Relaxed point defects in Zr5YN8 (Pmn21)

Each is one defect in a periodic cell, named by the atoms that it adds and removes. Nearby atoms may have rearranged, and its site needn't be the most stable one. Unless it was free, the lattice is the bulk crystal's, which may come from another functional.

One N vacancy (N47Y6Zr30, net moment 1 μB), relaxed in r2SCAN:
83
Lattice="0 -9.8975 0 -9.9237 0 0 0 0 -11.0082" pbc="T T T"
N -3.307 -3.899 -10.853
N -9.866 -3.849 -10.912
N -6.672 -3.849 -10.912
N -8.269 -6.296 -10.79
N -4.96 -6.306 -10.784
N -1.654 -6.306 -10.783
Y -8.269 -8.496 -9.99
Y -4.957 -8.502 -9.959
Y -1.657 -8.502 -9.959
Zr -9.915 -1.819 -9.574
Zr -6.623 -1.819 -9.574
Zr -3.307 -1.822 -9.513
Zr -8.269 -4.853 -9.278
Zr -4.96 -4.903 -9.24
Zr -1.654 -4.903 -9.241
N -6.6 -9.859 -8.57
N -3.307 -9.859 -8.574
N -0.013 -9.859 -8.57
N -8.269 -2.677 -8.603
N -4.954 -2.719 -8.636
N -1.66 -2.719 -8.636
N -8.269 -7.414 -7.92
N -4.949 -7.379 -7.919
N -1.665 -7.38 -7.918
N -9.916 -4.861 -7.882
N -6.622 -4.861 -7.882
N -3.307 -4.874 -7.888
Zr -8.269 -9.649 -7.146
Zr -4.95 -9.643 -7.085
Zr -1.664 -9.643 -7.085
Zr -6.601 -6.752 -6.863
Zr -0.013 -6.752 -6.863
Zr -3.307 -6.719 -6.784
Zr -4.968 -3.49 -6.52
Zr -1.646 -3.491 -6.52
Zr -8.269 -3.442 -6.518
N -4.934 -1.463 -6.02
N -1.68 -1.463 -6.02
N -8.269 -1.426 -6.009
N -6.601 -8.818 -5.672
N -3.307 -8.781 -5.664
N -0.013 -8.818 -5.672
N -8.269 -6.122 -5.256
N -4.971 -6.031 -5.258
N -1.643 -6.031 -5.258
N -3.307 -3.57 -5.254
N -9.913 -3.513 -5.201
N -6.625 -3.513 -5.201
Y -6.592 -1.276 -4.592
Y -0.022 -1.276 -4.593
Y -3.307 -1.392 -4.481
Zr -8.269 -7.986 -4.194
Zr -4.957 -8.086 -4.09
Zr -1.657 -8.086 -4.09
Zr -6.597 -5.199 -3.968
Zr -0.017 -5.2 -3.968
Zr -3.307 -5.075 -3.836
N -9.894 -7.31 -3.072
N -6.644 -7.309 -3.072
N -3.307 -7.246 -3.076
N -8.269 -0.286 -3.008
N -4.998 -0.122 -3.048
N -1.616 -0.122 -3.048
N -8.269 -1.634 -2.725
N -8.269 -4.886 -2.452
N -5.071 -4.944 -2.438
N -1.543 -4.944 -2.438
N -3.307 -2.53 -2.333
Zr -3.307 -0.287 -1.594
Zr -6.549 -0.154 -1.476
Zr -0.065 -0.154 -1.476
Zr -9.922 -6.321 -1.069
Zr -6.616 -6.321 -1.069
Zr -8.269 -3.277 -1.117
Zr -4.819 -3.29 -1.145
Zr -1.795 -3.29 -1.145
Zr -3.307 -6.488 -1.03
N -3.307 -8.492 -0.46
N -6.603 -8.393 -0.465
N -0.011 -8.393 -0.465
N -5.034 -1.167 -0.241
N -1.579 -1.166 -0.241
N -8.269 -1.081 -0.139
